Relaxed structures: I4/mmm Y2BiO2(001) on Fm-3m TaN(100)

5 cells of Y2BiO2(001) on 8 of TaN(100), with [120] along [001]; the film is strained by +1.8% and +1.8% in the plane and −1.0% along its normal. The learned potential PET-MAD placed the film on the substrate, for up to three pairs of terminations. DFT then relaxed up to 6 Å on each side of the interface, with the rest of the substrate held and the rest of the film rigid, and the same atoms of each slab alone.

The interface (10 Bi, 48 N, 20 O, 48 Ta and 20 Y atoms), relaxed in r2SCAN+rVV10:
146
Lattice="6.2063 6.2063 0 -6.2063 6.2063 0 0 0 38.4" pbc="T T F"
N -0.277 3.003 6.662
N 2.826 3.003 6.662
N -3.381 6.106 6.662
N -0.277 6.106 6.662
N 2.826 6.106 6.662
N 5.929 6.106 6.662
N -0.277 9.209 6.662
N 2.826 9.209 6.662
Ta 1.272 1.448 7.024
Ta -1.831 4.551 7.024
Ta 1.272 4.551 7.024
Ta 4.376 4.551 7.024
Ta -1.831 7.654 7.024
Ta 1.272 7.654 7.024
Ta 4.376 7.654 7.024
Ta 1.272 10.757 7.024
Ta -0.238 3.025 8.949
Ta 2.865 3.025 8.949
Ta -3.341 6.128 8.949
Ta -0.238 6.128 8.949
Ta 2.865 6.128 8.949
Ta 5.969 6.128 8.949
Ta -0.238 9.231 8.949
Ta 2.865 9.231 8.949
N 1.314 1.476 9.2
N -1.789 4.58 9.2
N 1.314 4.58 9.2
N 4.418 4.579 9.2
N -1.789 7.683 9.2
N 1.314 7.683 9.2
N 4.418 7.683 9.2
N 1.314 10.786 9.2
N -0.301 3.011 11.204
N 2.802 3.011 11.204
N -3.404 6.114 11.204
N -0.301 6.114 11.204
N 2.802 6.114 11.204
N 5.905 6.114 11.204
N -0.301 9.217 11.204
N 2.802 9.217 11.204
Ta 1.259 1.462 11.415
Ta -1.844 4.565 11.415
Ta 1.259 4.565 11.415
Ta 4.362 4.565 11.415
Ta -1.844 7.668 11.415
Ta 1.259 7.668 11.415
Ta 4.362 7.668 11.415
Ta 1.259 10.771 11.415
Ta -3.106 3.116 13.375
Ta -0.001 3.061 13.376
Ta -6.199 6.207 13.372
Ta -3.099 6.193 13.374
Ta 0.023 6.218 13.367
Ta 3.086 6.161 13.37
Ta -3.086 9.294 13.372
Ta -0.001 9.296 13.373
N -1.542 4.644 13.654
N 1.529 4.617 13.671
N -4.648 7.735 13.695
N -1.557 7.741 13.693
N 4.607 7.729 13.652
N 1.546 7.758 13.689
N -1.561 10.845 13.698
N 1.524 10.854 13.694
N -0.061 3.018 15.617
N 3.046 9.32 15.62
N 3.005 6.142 15.664
N -3.158 6.184 15.661
N -0.002 6.206 15.663
N 6.151 6.171 15.664
N -3.124 9.279 15.706
N -0.092 9.276 15.71
Ta -1.592 4.655 15.825
Ta 4.589 7.694 15.829
Ta 1.531 1.537 15.889
Ta 1.481 4.604 15.862
Ta 4.603 4.627 15.912
Ta -1.621 7.713 15.904
Ta 1.515 7.745 15.874
Ta 1.473 10.813 15.886
Ta -0.066 3.211 17.723
Ta 3.214 9.19 17.727
Ta 2.97 3.142 17.844
Ta -3.195 6.048 17.796
Ta -0.154 6.112 17.791
Ta -6.136 6.251 17.796
Ta 3.192 6.261 17.789
Ta 0.099 9.23 17.845
N -1.657 7.722 18.198
N -1.519 10.841 18.218
N -1.476 1.551 18.285
N 1.498 1.588 18.313
N -1.635 4.601 18.332
N 1.507 4.721 18.267
N 1.551 7.668 18.255
N 1.57 10.752 18.347
Y 1.448 6.131 20.598
Y -2.248 7.419 20.617
Y -1.078 11.059 20.634
Y 0.226 2.334 20.67
Y -3.579 3.712 20.683
O -0.422 0.517 21.63
O -1.669 3.025 21.59
O 0.82 4.254 21.594
O -2.908 5.541 21.619
O 3.293 5.515 21.61
O -0.413 6.75 21.597
O 2.054 8.004 21.614
O -4.129 7.99 21.656
O -1.666 9.235 21.664
O 0.793 10.478 21.673
Y -1.034 4.881 22.727
Y 3.909 7.386 22.746
Y 2.662 3.657 22.777
Y -4.763 6.136 22.795
Y 0.205 8.597 22.785
Bi 0.197 2.409 24.896
Bi -3.527 3.65 24.896
Bi 1.438 6.132 24.896
Bi -2.285 7.374 24.896
Bi -1.044 11.097 24.896
Y 2.669 3.653 27.085
Y -1.055 4.894 27.085
Y -4.778 6.135 27.085
Y 3.91 7.377 27.085
Y 0.187 8.618 27.085
O -0.432 0.549 28.152
O -1.673 3.033 28.15
O 0.809 4.273 28.152
O -2.915 5.514 28.152
O 3.292 5.515 28.15
O -0.431 6.757 28.15
O -4.155 7.998 28.15
O 2.05 7.997 28.152
O -1.674 9.238 28.152
O 0.81 10.48 28.15
Y 0.187 2.412 29.233
Y -3.537 3.653 29.233
Y 1.428 6.135 29.233
Y -2.296 7.377 29.233
Y -1.054 11.1 29.233
Bi 2.661 3.656 31.693
Bi -1.063 4.897 31.693
Bi -4.787 6.138 31.693
Bi 3.902 7.38 31.693
Bi 0.178 8.621 31.693

The strained slab of I4/mmm Y2BiO2(001) alone (10 Bi, 20 O and 20 Y atoms), relaxed in r2SCAN+rVV10:
50
Lattice="6.2063 6.2063 0 -6.2063 6.2063 0 0 0 24" pbc="T T F"
Y 0.121 2.42 6.515
Y -3.604 3.661 6.514
Y 1.361 6.143 6.515
Y -2.362 7.385 6.515
Y -1.121 11.108 6.515
O -0.5 0.557 7.434
O -1.742 3.04 7.434
O 0.741 4.281 7.435
O -2.983 5.523 7.434
O 3.224 5.522 7.434
O -0.5 6.763 7.435
O -4.224 8.005 7.434
O 1.982 8.005 7.434
O -1.741 9.246 7.435
O 0.741 10.487 7.435
Y 2.603 3.661 8.633
Y -1.121 4.901 8.633
Y -4.845 6.143 8.633
Y 3.844 7.384 8.632
Y 0.121 8.625 8.633
Bi 0.121 2.416 10.686
Bi -3.603 3.657 10.686
Bi 1.362 6.14 10.686
Bi -2.362 7.381 10.686
Bi -1.121 11.105 10.686
Y 2.593 3.66 12.876
Y -1.131 4.902 12.876
Y -4.855 6.143 12.876
Y 3.834 7.384 12.876
Y 0.11 8.625 12.876
O -0.509 0.557 13.942
O -1.749 3.04 13.941
O 0.732 4.281 13.942
O -2.991 5.522 13.942
O 3.216 5.523 13.941
O -0.508 6.764 13.941
O -4.232 8.005 13.941
O 1.974 8.004 13.942
O -1.75 9.246 13.942
O 0.733 10.488 13.941
Y 0.11 2.419 15.023
Y -3.613 3.66 15.023
Y 1.352 6.143 15.023
Y -2.372 7.384 15.023
Y -1.131 11.108 15.023
Bi 2.584 3.663 17.483
Bi -1.14 4.904 17.483
Bi -4.863 6.146 17.483
Bi 3.825 7.387 17.483
Bi 0.102 8.628 17.483

The interface (10 Bi, 48 N, 20 O, 48 Ta and 20 Y atoms), relaxed in r2SCAN+rVV10:
146
Lattice="6.2063 6.2063 0 -6.2063 6.2063 0 0 0 38.4" pbc="T T F"
N -0.277 3.003 6.747
N 2.826 3.003 6.747
N -3.381 6.106 6.747
N -0.277 6.106 6.747
N 2.826 6.106 6.747
N 5.929 6.106 6.747
N -0.277 9.209 6.747
N 2.826 9.209 6.747
Ta 1.272 1.448 7.109
Ta -1.831 4.551 7.109
Ta 1.272 4.551 7.109
Ta 4.376 4.551 7.109
Ta -1.831 7.654 7.109
Ta 1.272 7.654 7.109
Ta 4.376 7.654 7.109
Ta 1.272 10.757 7.109
Ta -0.238 3.025 9.034
Ta 2.865 3.025 9.034
Ta -3.341 6.128 9.034
Ta -0.238 6.128 9.034
Ta 2.865 6.128 9.034
Ta 5.969 6.128 9.034
Ta -0.238 9.231 9.034
Ta 2.865 9.231 9.034
N 1.314 1.476 9.285
N -1.789 4.58 9.285
N 1.314 4.58 9.285
N 4.418 4.579 9.285
N -1.789 7.683 9.285
N 1.314 7.683 9.285
N 4.418 7.683 9.285
N 1.314 10.786 9.285
N -0.301 3.011 11.289
N 2.802 3.011 11.289
N -3.404 6.114 11.289
N -0.301 6.114 11.289
N 2.802 6.114 11.289
N 5.905 6.114 11.289
N -0.301 9.217 11.289
N 2.802 9.217 11.289
Ta 1.259 1.462 11.5
Ta -1.844 4.565 11.5
Ta 1.259 4.565 11.5
Ta 4.362 4.565 11.5
Ta -1.844 7.668 11.5
Ta 1.259 7.668 11.5
Ta 4.362 7.668 11.5
Ta 1.259 10.771 11.5
Ta -0.111 3.033 13.497
Ta 3.038 3.216 13.477
Ta -3.213 3.256 13.487
Ta -3.202 6.123 13.493
Ta 3.032 6.067 13.527
Ta -0.086 6.283 13.502
Ta 6.089 6.314 13.507
Ta -0.066 9.217 13.547
N 1.588 7.73 13.602
N 4.421 7.787 13.613
N 1.544 1.57 13.659
N 1.374 4.638 13.732
N -1.73 7.757 13.691
N -1.527 10.845 13.72
N 1.353 10.901 13.705
N -1.577 4.677 13.763
N -0.012 0.022 15.734
N -0.193 3.027 15.729
N 3.042 3.18 15.72
N -3.331 6.083 15.725
N 2.836 6.174 15.743
Ta 1.392 7.838 15.733
N -0.285 9.233 15.742
N 3.057 9.266 15.719
Ta 1.498 1.594 15.841
N -0.126 6.222 15.765
Ta 4.488 7.596 15.751
Ta 4.54 4.741 15.937
Ta -1.841 7.684 15.912
Ta 1.363 10.714 15.923
Ta 1.384 4.541 15.979
Ta -1.687 4.662 15.989
N 1.464 7.704 17.815
N 4.489 7.788 17.84
N 1.308 1.511 17.925
Ta -0.057 9.385 17.942
Ta 2.901 9.435 17.931
Ta 2.941 3.048 17.965
Ta -0.178 3.196 17.96
Ta -0.123 6.091 18.006
Ta 3.103 6.074 17.951
Ta 5.979 6.087 17.958
Ta -3.139 6.264 17.955
N -1.535 7.773 18.021
N -4.759 4.812 18.118
N 1.478 4.642 18.229
N -1.694 10.68 18.177
N -1.74 4.672 18.304
Bi 4.617 6.109 20.683
Bi 1.371 9.406 20.654
Bi -3.295 7.854 20.808
Bi -0.349 2.787 20.882
Bi 0.247 6.495 20.928
Y 1.732 4.053 23.102
Y -1.942 5.327 23.082
Y -5.687 6.574 23.096
Y 2.988 7.771 23.071
Y -0.745 8.989 23.08
O -2.599 3.443 24.094
O -3.825 5.916 24.114
O 2.384 5.918 24.133
O -2.593 9.653 24.129
O -0.107 10.883 24.105
O 1.132 2.209 24.194
O -0.115 4.685 24.18
O -1.357 7.156 24.189
O 4.859 7.172 24.163
O 1.124 8.391 24.157
Y -0.753 2.823 25.234
Y 4.248 5.298 25.213
Y 0.524 6.543 25.242
Y -3.214 7.785 25.236
Y 1.75 10.264 25.195
Bi 1.75 4.059 27.4
Bi -1.973 5.3 27.4
Bi -5.697 6.541 27.4
Bi 2.992 7.782 27.4
Bi -0.732 9.024 27.4
Y -0.738 2.822 29.429
Y 4.228 5.304 29.429
Y 0.504 6.546 29.429
Y -3.22 7.787 29.429
Y 1.745 10.27 29.429
O 1.129 2.2 30.647
O -2.595 3.441 30.647
O -0.113 4.685 30.649
O -3.837 5.927 30.649
O 2.37 5.924 30.647
O -1.354 7.165 30.647
O 4.852 7.168 30.649
O 1.128 8.409 30.649
O -2.596 9.65 30.649
O -0.113 10.889 30.647
Y 1.748 4.064 31.567
Y -1.976 5.306 31.567
Y -5.699 6.547 31.567
Y 2.99 7.788 31.567
Y -0.734 9.029 31.567

The strained slab of I4/mmm Y2BiO2(001) alone (10 Bi, 20 O and 20 Y atoms), relaxed in r2SCAN+rVV10:
50
Lattice="6.2063 6.2063 0 -6.2063 6.2063 0 0 0 25.6" pbc="T T F"
Bi -0.262 6.157 7.255
Bi -3.159 7.274 7.329
Bi 1.626 10.744 7.322
Bi 4.877 5.219 7.443
Bi -0.662 3.126 7.497
Y 1.708 4.04 9.778
Y 3.115 7.854 9.751
Y -0.73 9.062 9.786
Y -1.964 5.312 9.925
Y -5.667 6.553 9.883
O 2.402 5.957 10.736
O 1.185 8.432 10.763
O -2.596 9.654 10.833
O 1.163 2.23 10.918
O -2.575 3.43 10.944
O -1.318 7.205 10.923
O 4.873 7.197 10.915
O -0.104 10.883 10.94
O -0.063 4.7 10.951
O -3.826 5.933 10.983
Y 4.212 5.313 11.907
Y 0.584 6.595 11.899
Y -0.696 2.836 12.003
Y -3.181 7.823 11.984
Y 1.751 10.248 11.979
Bi 1.767 4.08 14.152
Bi -1.957 5.321 14.152
Bi -5.681 6.563 14.152
Bi 3.008 7.804 14.152
Bi -0.715 9.045 14.152
Y -0.721 2.843 16.181
Y 4.244 5.326 16.181
Y 0.52 6.567 16.181
Y -3.203 7.808 16.181
Y 1.762 10.291 16.181
O 1.145 2.221 17.399
O -2.578 3.463 17.399
O -0.097 4.707 17.401
O -3.821 5.948 17.401
O 2.386 5.945 17.399
O -1.337 7.187 17.399
O 4.868 7.189 17.401
O 1.144 8.431 17.401
O -2.579 9.672 17.401
O -0.096 10.91 17.399
Y 1.765 4.086 18.319
Y -1.959 5.327 18.319
Y -5.683 6.568 18.319
Y 3.006 7.809 18.319
Y -0.718 9.051 18.319
